Relaxed structures from a DFT study of these cases:
- a Si dangling bond (backed by three Si, a centre of the Pb family) with added H near the interface of SiO2 on Si0.75Ge0.25(110) strained to Si
- a Si dangling bond (backed by three Si, a centre of the Pb family) near the interface of SiO2 on Si0.75Ge0.25(110) strained to Si

They can include metastable forms and reference structures, such as a clean host or a free molecule. Learned potentials proposed many of the starting structures, and made any amorphous part.

A periodic cell (Ge24H7O73Si128, charge -1), relaxed in r2SCAN:
232
Lattice="10.8886 0 0 0 11.5491 0 -0.1192 0.8476 31.2664" pbc="T T T"
Si 1.528 4.114 0.546
Si 1.519 0.331 0.609
Si 7.959 2.176 0.624
Si 7.986 6.089 0.626
Si 1.489 7.914 0.6
Si 2.888 6.05 0.67
Si 2.76 9.894 0.675
Si 6.655 0.232 0.841
Si 2.917 2.219 0.771
Si 6.705 4.146 0.827
Si 6.73 8.047 0.838
Si 8.093 9.947 0.799
Si 9.535 2.218 2.432
Si 0.045 4.141 2.446
Si 0.032 0.314 2.49
Si 9.519 6.043 2.451
Ge 0.041 7.97 2.494
Si 9.567 9.937 2.6
Si 4.051 6.058 2.703
Si 4.013 9.924 2.668
Si 5.372 0.265 2.769
Si 4.065 2.194 2.783
Ge 5.425 4.134 2.802
Ge 5.415 8.01 2.789
Si 8.21 2.201 4.436
Si 1.256 0.285 4.532
Si 1.307 4.178 4.478
Si 8.225 6.058 4.484
Si 1.317 7.955 4.537
Si 6.824 0.315 4.592
Ge 2.631 2.214 4.642
Si 6.901 4.127 4.635
Si 2.689 6.062 4.592
Ge 2.664 9.916 4.611
Ge 8.21 9.917 4.591
Si 6.849 7.958 4.669
Si -0.021 7.988 6.429
Si -0.025 0.249 6.502
Si 5.5 0.274 6.53
Ge 9.483 2.179 6.477
Si 5.518 4.133 6.532
Ge -0.007 4.163 6.485
Si 4.128 6.026 6.473
Si 9.504 6.098 6.465
Si 4.125 9.922 6.522
Ge 4.096 2.214 6.589
Si 5.449 7.975 6.559
Si 9.523 9.896 6.58
Si 1.605 8.005 8.048
Ge 2.776 6.004 8.427
Ge 8.133 6.068 8.434
Si 2.802 9.922 8.443
Ge 1.34 0.264 8.474
Si 6.801 0.265 8.49
Si 2.698 2.223 8.527
Si 8.133 2.193 8.471
Si 1.329 4.111 8.483
Si 6.782 4.106 8.499
Si 6.75 8.008 8.522
Si 8.156 9.891 8.501
H 0.729 8.016 9.471
Si 9.482 2.178 10.404
Si -0.015 4.079 10.418
Si 4.057 6.09 10.438
Ge 5.391 11.809 10.439
Si 10.847 11.806 10.445
Si 3.994 2.195 10.468
Ge 5.397 4.121 10.461
Ge 9.479 6.012 10.461
Si 5.417 7.985 10.479
Si 4.014 9.856 10.466
Si 9.449 9.927 10.473
Si 10.671 7.999 10.807
Si 8.105 2.182 12.331
Si 2.659 2.176 12.405
Si 1.303 4.096 12.365
Si 6.73 4.069 12.445
Ge 8.076 6.023 12.433
Ge 2.657 6.06 12.365
Si 6.715 7.985 12.447
Si 2.691 9.888 12.425
Ge 8.101 9.916 12.428
Si 1.325 11.792 12.374
Si 6.718 11.848 12.428
Si 1.292 8.011 12.537
Si 4.006 2.163 14.34
Ge 9.496 2.206 14.265
Si -0.015 4.141 14.312
Si 9.505 6.053 14.331
Si 5.38 4.052 14.364
Ge 4.064 6.054 14.358
Si -0.053 7.973 14.433
Si 5.393 8.023 14.404
Si 3.997 9.909 14.409
Si 9.457 9.856 14.396
Ge -0.01 11.767 14.368
Si 5.371 11.825 14.357
Si 1.418 4.094 16.183
Ge 8.055 6.041 16.225
Si 2.728 2.157 16.293
Ge 8.179 2.186 16.288
Si 6.712 4.08 16.293
Si 2.692 6.028 16.3
Si 8.054 9.901 16.282
Si 6.729 11.82 16.276
Ge 1.271 7.965 16.446
Si 6.669 8.008 16.395
Si 2.681 9.912 16.4
Si 1.316 11.833 16.361
Si 0.157 4.192 18.102
Si 9.482 5.932 18.092
Si 4.076 2.171 18.235
Si 9.641 2.315 18.202
Si 4.008 5.987 18.229
Si 9.382 9.953 18.195
Si 5.425 11.794 18.231
Si 5.408 4.098 18.26
Si 10.634 7.961 18.322
Si -0.065 11.796 18.285
Si 5.27 7.941 18.368
Si 3.981 9.967 18.391
H 3.165 2.157 19.421
O 8.591 2.735 19.411
O 8.556 5.492 19.393
O 1.02 4.344 19.523
O 6.345 4.086 19.631
O 3.083 6 19.596
O 8.489 10.092 19.583
O 6.405 11.742 19.562
O 0.828 11.568 19.656
O 6.093 7.683 19.802
O 3.111 10.259 19.78
Si 7.926 4.11 19.959
Si 1.891 5.346 20.457
Si 7.4 10.866 20.479
Si 0.251 7.925 20.593
Si 1.761 10.64 20.601
O 0.991 6.545 21.062
O 1.069 9.252 21.054
H 9.839 7.974 21.286
Si 6.095 8.197 21.327
O 6.622 9.728 21.333
O 8.244 4.109 21.522
O 8.082 11.894 21.524
O 2.502 4.514 21.691
O 4.614 8.219 22.002
O 1.978 11.472 21.963
O 6.975 7.218 22.299
O 3.126 2.111 22.606
O 4.969 4.001 22.593
Si 3.373 3.702 22.75
Si 7.711 0.844 23.015
O 6.616 2.023 23.018
Si 8.73 4.601 22.958
O 9.182 6.164 23.014
Si 2.107 0.988 23.165
O 9.987 3.731 23.452
Si 8.097 7.281 23.481
O 0.731 1.701 23.641
Si 6.099 3.424 23.617
Si 4.443 8.342 23.608
O 8.416 8.875 23.654
O 9.05 1.288 23.775
O 7.03 11.18 23.805
O 7.388 4.376 23.86
O 3.196 9.275 23.989
Si 10.231 2.302 24.178
O 4.138 6.864 24.216
O 5.815 8.942 24.245
O 2.95 4.072 24.281
Si 7.23 9.719 24.413
O 2.704 11.784 24.474
O 0.789 10.097 24.844
H 0.359 9.24 24.861
O 7.821 6.861 25.045
Si 2.39 10.275 24.979
O 5.354 3.273 25.057
Si 3.911 3.809 25.568
Si 3.623 6.699 25.748
O 10.146 2.548 25.785
O 2.015 6.939 25.828
O 7.6 9.917 25.975
O 10.301 7.168 26.083
O 9.089 4.897 26.32
O 4.027 5.242 26.323
Si 8.821 6.491 26.27
O 3.271 2.692 26.522
O 2.876 10.038 26.511
H 6.691 12.259 26.483
O 4.37 7.855 26.58
Si 9.477 3.456 26.948
Si 0.812 7.048 26.9
Si 6.782 10.893 26.998
O 5.319 10.28 27.192
Si 4.078 9.282 27.288
O 8.139 2.815 27.607
O 8.168 7.06 27.627
O 1.376 1.343 27.784
O 1.026 8.35 27.815
O 0.866 5.798 27.896
Si 2.656 2.307 27.952
O 10.486 3.611 28.207
O 7.494 10.887 28.447
O 9.874 12.052 28.543
O 2.186 3.668 28.702
O 9.707 9.449 28.686
Si 0.799 4.492 28.825
O 3.86 8.892 28.846
O 3.742 1.509 28.85
O 7.396 4.973 28.897
O 5.935 2.865 29.049
Si 7.462 3.373 28.974
Si 7.447 6.571 28.984
Si 0.388 9.206 29.012
Si 0.549 12.15 28.954
O 5.941 7.172 29.058
O 1.133 10.643 29.094
Si 8.953 10.827 29.089
Si 4.786 8 29.845
Si 4.817 2.091 29.912
O 8.318 2.928 30.286
O 8.336 6.998 30.28
O 0.678 1.351 30.383
O 0.561 4.884 30.373
O 0.545 8.501 30.45
O 3.814 6.979 30.641
O 8.888 10.91 30.693
O 5.546 0.933 30.768
H 3.582 10.773 30.8
O 4.018 3.082 30.908
O 5.535 9.016 30.85
H 5.618 5.037 30.97

A periodic cell (Ge24H7O73Si128, charge +1), relaxed in HSE06:
232
Lattice="10.8886 0 0 0 11.5491 0 -0.1192 0.8476 31.2664" pbc="T T T"
Si 1.517 4.097 0.538
Si 1.506 0.323 0.621
Si 7.939 2.167 0.635
Si 7.968 6.08 0.627
Si 1.477 7.903 0.636
Si 2.869 6.039 0.665
Si 2.737 9.884 0.7
Si 2.907 2.207 0.773
Si 6.689 4.138 0.836
Si 6.714 8.036 0.839
Si 8.068 9.941 0.797
Si 6.635 0.225 0.851
Si 9.508 2.206 2.447
Si 0.025 4.125 2.444
Si 0.011 0.306 2.498
Si 9.5 6.024 2.456
Ge 0.015 7.954 2.542
Si 9.545 9.931 2.606
Si 4.034 6.049 2.7
Si 3.997 9.91 2.685
Si 5.353 0.253 2.78
Si 4.054 2.183 2.785
Ge 5.409 4.125 2.809
Ge 5.397 7.997 2.792
Si 8.176 2.196 4.446
Si 1.237 0.276 4.532
Si 1.287 4.161 4.475
Si 8.206 6.043 4.481
Si 6.798 0.3 4.601
Ge 2.615 2.202 4.637
Si 6.872 4.125 4.647
Si 2.672 6.043 4.586
Si 1.312 7.946 4.567
Ge 2.649 9.912 4.622
Ge 8.189 9.908 4.588
Si 6.835 7.946 4.662
Si 5.482 0.278 6.542
Si 10.852 0.252 6.496
Ge 9.458 2.17 6.473
Ge -0.018 4.143 6.479
Si 5.492 4.13 6.54
Si 4.117 6.029 6.46
Si 9.492 6.072 6.454
Si 10.825 7.984 6.47
Si 4.122 9.919 6.52
Ge 4.074 2.211 6.584
Si 5.445 7.974 6.556
Si 9.506 9.909 6.574
Si 1.558 7.992 8.15
Ge 2.779 5.986 8.442
Ge 8.11 6.07 8.406
Ge 1.333 0.273 8.46
Si 6.785 0.272 8.489
Si 2.704 2.221 8.532
Si 8.125 2.192 8.466
Si 1.321 4.098 8.47
Si 6.768 4.101 8.493
Si 6.736 8.011 8.521
Si 2.804 9.934 8.466
Si 8.132 9.899 8.486
H 0.854 8.043 9.58
Si 9.481 2.188 10.392
Si -0.001 4.075 10.417
Ge 9.483 6.002 10.412
Si 4.074 6.096 10.44
Si 9.45 9.965 10.431
Si -0.026 11.829 10.445
Ge 5.396 11.817 10.448
Si 3.999 2.203 10.471
Ge 5.409 4.125 10.463
Si 5.43 7.989 10.481
Si 4.03 9.854 10.477
Si 10.669 8.021 10.76
Si 8.128 2.193 12.325
Si 2.673 2.188 12.403
Si 1.308 4.097 12.367
Si 6.758 4.08 12.429
Ge 8.101 6.043 12.422
Ge 2.664 6.058 12.36
Si 6.725 7.993 12.447
Si 2.697 9.913 12.424
Ge 8.128 9.912 12.426
Si 1.333 11.812 12.372
Si 6.75 11.851 12.417
Si 1.313 8.024 12.525
Si 4.036 2.172 14.317
Ge 9.508 2.22 14.261
Si 5.406 4.067 14.346
Si 0 4.153 14.312
Ge 4.089 6.069 14.343
Si 9.52 6.06 14.331
Si 5.4 11.832 14.339
Si -0.05 7.981 14.436
Si 5.412 8.039 14.406
Si 4.019 9.923 14.398
Si 9.474 9.871 14.401
Ge 0.007 11.785 14.361
Si 1.447 4.101 16.167
Ge 8.059 6.055 16.211
Si 2.764 2.169 16.273
Ge 8.191 2.196 16.28
Si 6.725 4.089 16.275
Si 2.718 6.035 16.28
Si 8.061 9.914 16.277
Si 6.742 11.832 16.264
Si 1.344 11.85 16.347
Ge 1.298 7.972 16.424
Si 6.678 8.024 16.399
Si 2.699 9.927 16.385
Si 0.18 4.201 18.087
Si 9.503 5.94 18.067
Si 4.101 2.18 18.22
Si 9.663 2.33 18.189
Si 5.431 4.103 18.246
Si 4.03 5.987 18.217
Si 9.397 9.976 18.184
Si 5.441 11.801 18.221
Si 10.638 7.976 18.29
Si -0.044 11.814 18.27
Si 5.274 7.949 18.379
Si 3.994 9.979 18.385
H 3.173 2.17 19.387
O 8.62 2.751 19.388
O 8.577 5.496 19.355
O 1.037 4.348 19.497
O 6.426 11.738 19.533
O 6.377 4.092 19.596
O 3.089 5.986 19.559
O 8.515 10.123 19.566
O 0.849 11.585 19.627
O 6.087 7.689 19.801
O 3.116 10.285 19.751
Si 7.953 4.121 19.945
Si 1.908 5.342 20.443
Si 7.414 10.875 20.473
Si 0.274 7.93 20.566
Si 1.77 10.659 20.588
O 1.013 6.554 21.019
O 1.083 9.261 21.002
H 9.852 7.971 21.235
Si 6.107 8.201 21.333
O 6.638 9.727 21.301
O 8.269 4.128 21.498
O 8.074 11.909 21.517
O 2.51 4.518 21.675
O 4.63 8.225 22.004
O 1.963 11.477 21.95
O 6.994 7.229 22.292
O 3.092 2.111 22.585
O 4.956 3.978 22.581
Si 3.362 3.693 22.744
Si 7.704 0.839 23.017
O 6.614 2.019 23.024
Si 8.724 4.604 22.952
O 9.182 6.164 23.012
Si 2.085 0.989 23.161
O 9.963 3.72 23.455
Si 8.104 7.28 23.49
O 0.71 1.696 23.636
Si 6.086 3.42 23.61
Si 4.452 8.347 23.611
O 8.424 8.871 23.663
O 9.041 1.274 23.778
O 7.367 4.386 23.825
O 7.023 11.165 23.785
O 3.221 9.3 23.981
Si 10.214 2.293 24.18
O 4.115 6.879 24.218
O 5.833 8.922 24.243
O 2.943 4.062 24.272
Si 7.236 9.716 24.413
O 2.689 11.789 24.465
H 0.388 9.216 24.831
O 0.802 10.078 24.832
Si 2.397 10.278 24.972
O 5.345 3.279 25.051
O 7.838 6.856 25.051
Si 3.901 3.811 25.561
O 10.127 2.542 25.785
Si 3.614 6.707 25.751
O 2.012 6.96 25.859
O 7.595 9.933 25.971
O 10.3 7.155 26.129
O 9.075 4.888 26.334
O 4.013 5.244 26.31
Si 8.82 6.481 26.284
H 6.673 0.72 26.482
O 3.262 2.701 26.526
O 2.881 10.032 26.503
O 4.375 7.851 26.585
Si 0.814 7.044 26.934
Si 9.473 3.449 26.951
Si 6.775 10.903 26.992
O 5.319 10.28 27.201
Si 4.082 9.28 27.282
O 8.143 2.813 27.634
O 8.149 7.04 27.64
O 1.39 1.319 27.812
O 0.89 5.785 27.915
O 1.012 8.326 27.883
Si 2.66 2.299 27.952
O 10.49 3.605 28.203
O 7.495 10.9 28.439
O 9.882 12.042 28.566
O 2.183 3.644 28.722
O 9.693 9.444 28.723
O 3.755 1.512 28.849
Si 0.802 4.476 28.824
O 3.866 8.889 28.844
O 7.39 4.963 28.945
Si 7.47 3.367 28.997
Si 7.438 6.559 28.996
Si 0.553 12.133 28.972
O 5.951 2.852 29.095
O 5.935 7.155 29.09
Si 0.367 9.197 29.056
O 1.123 10.626 29.145
Si 8.942 10.828 29.093
Si 4.774 7.994 29.844
Si 4.813 2.082 29.922
O 8.322 2.927 30.318
O 8.324 6.989 30.299
O 0.672 1.333 30.407
O 0.558 4.863 30.378
O 0.496 8.521 30.517
O 3.793 6.985 30.651
O 8.853 10.914 30.701
O 5.518 0.922 30.797
H 3.574 10.752 30.839
O 4.01 3.063 30.927
O 5.512 8.999 30.871
H 5.586 5.031 30.996

A periodic cell (Ge24H7O73Si128, charge +1), relaxed in HSE06:
232
Lattice="10.8886 0 0 0 11.5491 0 -0.1192 0.8476 31.2664" pbc="T T T"
Si 1.502 4.095 0.537
Si 1.491 0.322 0.624
Si 7.924 2.164 0.636
Si 2.855 6.038 0.644
Si 7.957 6.079 0.632
Si 1.459 7.903 0.644
Si 2.72 9.882 0.707
Si 2.893 2.205 0.772
Si 6.678 4.136 0.84
Si 6.702 8.034 0.843
Si 8.056 9.939 0.794
Si 6.621 0.221 0.853
Si 0.005 4.119 2.443
Si -0.007 0.304 2.502
Si 9.486 2.202 2.453
Si 9.486 6.024 2.462
Ge 0.003 7.954 2.558
Si 9.528 9.928 2.605
Si 4.029 6.05 2.667
Si 3.98 9.908 2.692
Si 5.334 0.25 2.78
Si 4.039 2.183 2.784
Ge 5.397 4.123 2.813
Ge 5.387 7.999 2.797
Si 1.222 0.27 4.536
Si 8.148 2.189 4.453
Si 1.273 4.156 4.469
Si 2.646 6.05 4.529
Si 8.194 6.043 4.488
Si 6.769 0.291 4.607
Ge 2.6 2.196 4.635
Si 1.287 7.951 4.593
Ge 2.635 9.907 4.631
Ge 8.171 9.91 4.585
Si 6.853 4.13 4.659
Si 6.819 7.944 4.673
Si 4.098 6.04 6.389
Si 10.849 0.243 6.507
Ge 9.444 2.153 6.469
Ge 10.837 4.14 6.463
Si 9.483 6.092 6.458
Si 10.828 7.997 6.517
Si 5.459 0.256 6.556
Ge 4.069 2.199 6.575
Si 5.464 4.131 6.551
Si 5.426 7.982 6.571
Si 4.076 9.904 6.552
Si 9.487 9.906 6.566
Ge 2.466 6.04 8.124
Ge 8.125 6.065 8.422
Ge 1.342 0.26 8.475
Si 6.785 0.266 8.488
Si 2.72 2.203 8.528
Si 8.12 2.188 8.468
Si 1.275 4.026 8.475
Si 6.775 4.108 8.485
Si 6.747 8.003 8.525
Si 1.275 8.064 8.459
Si 2.757 9.876 8.499
Si 8.14 9.9 8.495
H 3.624 6.196 9.315
Si 9.483 2.181 10.396
Si -0.026 4.084 10.428
Ge 9.536 6.063 10.402
Si 0.007 8.02 10.443
Si 9.51 9.905 10.413
Si -0.032 11.82 10.442
Si 4.003 2.192 10.48
Ge 5.473 4.065 10.486
Si 5.504 8.051 10.527
Si 4.031 9.863 10.484
Ge 5.411 11.813 10.45
Si 4.282 6.09 10.729
Si 8.156 2.178 12.339
Si 2.682 2.18 12.409
Si 1.316 4.083 12.36
Si 6.817 4.079 12.45
Ge 2.639 6.068 12.421
Ge 8.15 6.055 12.402
Si 1.303 8.044 12.414
Si 2.716 9.908 12.433
Ge 8.196 9.922 12.41
Si 1.343 11.804 12.365
Si 6.78 11.836 12.413
Si 6.792 8.017 12.486
Si 4.063 2.169 14.312
Ge 9.538 2.212 14.27
Si 5.433 4.066 14.344
Si 0.019 4.152 14.311
Si 9.547 6.066 14.321
Si 5.427 11.827 14.332
Ge 4.119 6.07 14.369
Si -0.018 7.985 14.369
Si 5.438 8.046 14.415
Si 4.038 9.925 14.402
Si 9.506 9.874 14.4
Ge 0.04 11.783 14.368
Si 1.473 4.098 16.16
Ge 8.085 6.059 16.202
Si 2.794 2.171 16.272
Ge 8.211 2.195 16.283
Si 6.751 4.092 16.273
Si 2.734 6.037 16.292
Si 8.087 9.914 16.272
Si 6.764 11.83 16.26
Si 1.375 11.853 16.35
Ge 1.314 7.977 16.379
Si 6.702 8.025 16.407
Si 2.722 9.925 16.388
Si 0.203 4.201 18.077
Si 9.528 5.942 18.058
Si 4.13 2.182 18.218
Si 9.684 2.332 18.189
Si 5.457 4.107 18.242
Si 4.05 5.988 18.222
Si 9.42 9.979 18.181
Si 5.462 11.798 18.217
Si 10.664 7.98 18.262
Si -0.021 11.817 18.268
Si 5.295 7.949 18.383
Si 4.012 9.978 18.39
H 3.2 2.173 19.384
O 8.649 2.757 19.393
O 8.607 5.501 19.35
O 1.063 4.349 19.486
O 6.449 11.733 19.528
O 6.404 4.099 19.591
O 3.121 5.981 19.572
O 8.541 10.124 19.566
O 0.869 11.592 19.627
O 6.104 7.684 19.805
O 3.134 10.288 19.756
Si 7.979 4.129 19.943
Si 1.925 5.342 20.44
Si 0.292 7.931 20.542
Si 7.435 10.872 20.471
Si 1.784 10.66 20.588
O 1.027 6.556 21.004
O 1.094 9.262 20.992
H 9.862 7.966 21.197
Si 6.122 8.2 21.335
O 6.658 9.724 21.297
O 8.285 4.139 21.497
O 8.085 11.909 21.517
O 2.511 4.518 21.68
O 4.643 8.227 22.004
O 1.97 11.474 21.954
O 7.004 7.228 22.297
O 3.094 2.111 22.586
O 4.959 3.978 22.581
Si 3.365 3.693 22.747
Si 7.708 0.839 23.015
O 6.62 2.021 23.022
Si 8.732 4.608 22.955
O 9.192 6.166 23.022
Si 2.087 0.989 23.163
O 9.967 3.72 23.461
Si 8.111 7.282 23.497
O 0.712 1.696 23.638
Si 6.09 3.421 23.61
Si 4.459 8.349 23.61
O 8.431 8.872 23.668
O 9.043 1.272 23.781
O 7.37 4.388 23.822
O 7.025 11.165 23.78
O 3.229 9.304 23.976
Si 10.216 2.292 24.183
O 4.115 6.882 24.218
O 5.84 8.921 24.245
O 2.946 4.062 24.273
Si 7.241 9.717 24.413
O 2.689 11.791 24.468
H 0.391 9.211 24.813
O 0.803 10.074 24.819
Si 2.397 10.277 24.967
O 5.348 3.281 25.051
O 7.839 6.857 25.056
Si 3.904 3.812 25.563
O 10.124 2.538 25.789
Si 3.615 6.71 25.751
O 2.013 6.965 25.864
O 7.599 9.94 25.971
O 10.3 7.154 26.133
O 9.072 4.886 26.337
O 4.015 5.247 26.31
Si 8.82 6.48 26.289
H 6.677 0.729 26.477
O 3.263 2.704 26.528
O 2.873 10.028 26.5
O 4.379 7.855 26.584
Si 0.813 7.043 26.938
Si 9.467 3.447 26.953
Si 6.773 10.911 26.986
O 5.314 10.291 27.183
Si 4.082 9.287 27.275
O 8.135 2.814 27.636
O 8.149 7.037 27.645
O 1.385 1.317 27.81
O 0.889 5.778 27.91
O 1.006 8.319 27.896
Si 2.655 2.296 27.951
O 10.484 3.601 28.205
O 7.485 10.904 28.437
O 9.874 12.043 28.564
O 2.177 3.639 28.725
O 9.683 9.446 28.72
O 3.749 1.508 28.848
Si 0.796 4.471 28.823
O 3.87 8.903 28.838
Si 7.462 3.366 28.999
O 7.379 4.962 28.95
Si 7.432 6.558 28.999
Si 0.546 12.132 28.971
O 5.943 2.85 29.098
O 5.931 7.159 29.089
Si 0.355 9.197 29.061
O 1.114 10.625 29.145
Si 8.933 10.83 29.091
Si 4.763 7.994 29.837
Si 4.803 2.079 29.923
O 8.312 2.925 30.322
O 8.315 6.987 30.304
O 0.664 1.332 30.406
O 0.546 4.861 30.376
O 0.473 8.528 30.527
O 3.765 6.981 30.62
O 8.841 10.916 30.698
O 5.506 0.917 30.798
H 3.559 10.75 30.848
O 3.998 3.059 30.928
O 5.489 8.988 30.884
H 5.57 5.034 31.004

A periodic cell (Ge24H7O73Si128, net moment 1 μB), relaxed in HSE06:
232
Lattice="10.8886 0 0 0 11.5491 0 -0.1192 0.8476 31.2664" pbc="T T T"
Si 1.525 4.101 0.548
Si 1.518 0.322 0.63
Si 7.951 2.171 0.641
Si 7.976 6.081 0.633
Si 1.486 7.905 0.62
Si 2.881 6.041 0.671
Si 2.752 9.885 0.701
Si 2.914 2.209 0.783
Si 6.697 4.138 0.841
Si 6.721 8.037 0.846
Si 8.075 9.942 0.803
Si 6.644 0.229 0.854
Si 9.525 2.209 2.447
Si 0.022 0.306 2.503
Si 0.036 4.131 2.451
Si 9.51 6.03 2.458
Ge 0.028 7.959 2.512
Si 9.555 9.931 2.606
Si 4.042 6.049 2.707
Si 4.006 9.915 2.689
Si 5.364 0.255 2.782
Si 4.062 2.185 2.793
Ge 5.419 4.127 2.815
Ge 5.405 7.999 2.799
Si 8.198 2.197 4.444
Si 1.246 0.275 4.539
Si 1.298 4.167 4.482
Si 8.218 6.048 4.487
Si 1.313 7.949 4.541
Si 6.817 0.307 4.599
Ge 2.623 2.204 4.647
Si 6.893 4.122 4.646
Si 2.68 6.051 4.592
Ge 2.658 9.91 4.627
Ge 8.202 9.909 4.594
Si 6.844 7.948 4.671
Si 10.858 7.985 6.438
Si 10.857 0.247 6.504
Si 5.498 0.277 6.537
Ge 9.471 2.172 6.479
Si 5.51 4.13 6.536
Ge -0.012 4.152 6.486
Si 4.128 6.022 6.467
Si 9.504 6.088 6.462
Si 4.131 9.925 6.526
Ge 4.089 2.211 6.591
Si 5.447 7.973 6.562
Si 9.519 9.896 6.58
Si 1.6 7.997 8.071
Ge 2.781 5.996 8.428
Ge 8.126 6.072 8.423
Ge 1.339 0.263 8.47
Si 6.796 0.266 8.491
Si 2.698 2.221 8.531
Si 8.128 2.192 8.471
Si 1.328 4.107 8.478
Si 6.778 4.105 8.496
Si 6.744 8.01 8.525
Si 2.806 9.923 8.451
Si 8.148 9.893 8.499
H 0.745 8.026 9.494
Si 9.483 2.184 10.398
Si -0.013 4.082 10.417
Ge 9.479 6.013 10.445
Si 4.064 6.095 10.434
Si -0.039 11.815 10.445
Ge 5.391 11.811 10.444
Si 3.997 2.2 10.468
Ge 5.402 4.126 10.461
Si 5.423 7.988 10.48
Si 4.02 9.852 10.47
Si 9.445 9.944 10.462
Si 10.671 8.016 10.79
Si 8.114 2.191 12.324
Si 2.664 2.184 12.4
Si 1.305 4.098 12.363
Si 6.739 4.074 12.438
Ge 8.082 6.031 12.427
Ge 2.655 6.065 12.359
Si 6.719 7.992 12.447
Si 2.69 9.901 12.422
Ge 8.107 9.922 12.428
Si 1.329 11.803 12.368
Si 6.729 11.854 12.425
Si 1.295 8.022 12.535
Si 4.015 2.17 14.325
Ge 9.502 2.216 14.255
Si -0.008 4.152 14.307
Ge 4.076 6.065 14.345
Si 9.512 6.061 14.327
Si 5.381 11.835 14.346
Si 5.387 4.06 14.352
Si -0.05 7.979 14.441
Si 5.401 8.035 14.403
Si 4.007 9.92 14.398
Si 9.464 9.864 14.396
Ge -0.003 11.778 14.357
Si 1.433 4.101 16.169
Ge 8.054 6.053 16.21
Si 2.743 2.167 16.278
Ge 8.185 2.194 16.276
Si 6.718 4.086 16.274
Si 2.705 6.035 16.285
Si 8.055 9.911 16.275
Si 1.33 11.845 16.346
Si 6.735 11.83 16.264
Ge 1.281 7.97 16.438
Si 6.67 8.021 16.395
Si 2.687 9.922 16.386
Si 0.169 4.201 18.088
Si 9.49 5.938 18.072
Si 4.091 2.178 18.217
Si 9.654 2.327 18.186
Si 5.424 4.1 18.241
Si 4.022 5.985 18.215
Si 9.386 9.972 18.184
Si 5.433 11.8 18.219
Si 10.627 7.972 18.302
Si -0.054 11.809 18.268
Si 5.267 7.948 18.371
Si 3.985 9.978 18.38
H 3.174 2.169 19.394
O 8.613 2.745 19.393
O 8.566 5.492 19.365
O 1.027 4.35 19.502
O 6.409 11.738 19.543
O 6.366 4.085 19.599
O 3.092 5.981 19.569
O 8.503 10.121 19.569
O 0.837 11.583 19.631
O 6.081 7.693 19.8
O 3.111 10.284 19.754
Si 7.942 4.114 19.943
Si 1.901 5.343 20.442
Si 7.404 10.874 20.471
Si 0.266 7.931 20.573
Si 1.763 10.656 20.584
O 1.012 6.556 21.026
O 1.08 9.261 21.011
H 9.857 7.974 21.267
Si 6.102 8.202 21.329
O 6.634 9.728 21.31
O 8.255 4.118 21.5
O 8.069 11.906 21.518
O 2.5 4.518 21.68
O 1.959 11.476 21.95
O 4.626 8.227 22.006
O 6.985 7.228 22.293
O 3.089 2.111 22.587
O 4.952 3.978 22.581
Si 3.357 3.695 22.743
Si 8.717 4.6 22.947
Si 7.7 0.838 23.015
O 6.609 2.016 23.024
O 9.174 6.159 23.009
Si 2.081 0.988 23.157
O 9.959 3.719 23.452
Si 8.098 7.278 23.486
O 0.706 1.695 23.637
Si 6.083 3.418 23.608
Si 4.451 8.348 23.611
O 8.421 8.868 23.66
O 9.036 1.275 23.779
O 7.363 4.383 23.827
O 7.022 11.165 23.788
O 3.219 9.298 23.985
Si 10.21 2.294 24.179
O 4.117 6.877 24.217
O 5.831 8.923 24.247
O 2.942 4.063 24.272
Si 7.236 9.714 24.412
O 2.688 11.79 24.462
H 0.392 9.216 24.836
O 0.805 10.079 24.843
O 5.343 3.275 25.049
O 7.834 6.855 25.048
Si 2.401 10.281 24.976
Si 3.901 3.809 25.56
Si 3.613 6.703 25.748
O 10.126 2.544 25.785
O 2.009 6.944 25.848
O 7.603 9.93 25.968
O 10.299 7.151 26.116
O 9.072 4.888 26.33
O 4.018 5.243 26.307
Si 8.818 6.481 26.282
O 3.263 2.7 26.523
O 2.894 10.042 26.505
H 6.676 12.262 26.48
O 4.366 7.85 26.583
Si 0.812 7.046 26.924
Si 9.474 3.452 26.953
Si 6.785 10.897 26.993
O 5.332 10.268 27.201
Si 4.086 9.279 27.286
O 8.148 2.813 27.636
O 8.155 7.044 27.638
O 1.39 1.333 27.812
O 1.018 8.345 27.845
O 0.883 5.803 27.923
Si 2.663 2.308 27.954
O 10.496 3.616 28.199
O 7.507 10.899 28.436
O 9.888 12.047 28.57
O 2.189 3.661 28.71
O 9.707 9.45 28.715
O 3.76 1.522 28.848
Si 0.805 4.487 28.829
O 3.871 8.887 28.845
O 7.398 4.966 28.932
Si 7.473 3.371 28.999
Si 7.443 6.562 28.997
Si 0.384 9.204 29.036
Si 0.56 12.14 28.976
O 5.951 2.862 29.089
O 5.939 7.157 29.08
O 1.136 10.634 29.125
Si 8.953 10.829 29.097
Si 4.782 7.993 29.848
Si 4.818 2.091 29.925
O 8.326 2.932 30.317
O 8.327 6.991 30.297
O 0.685 1.334 30.409
O 0.566 4.864 30.382
O 0.533 8.51 30.481
O 3.803 6.981 30.65
O 8.858 10.909 30.7
O 5.53 0.932 30.792
H 3.585 10.762 30.836
O 4.01 3.071 30.925
O 5.525 8.999 30.867
H 5.603 5.027 30.993
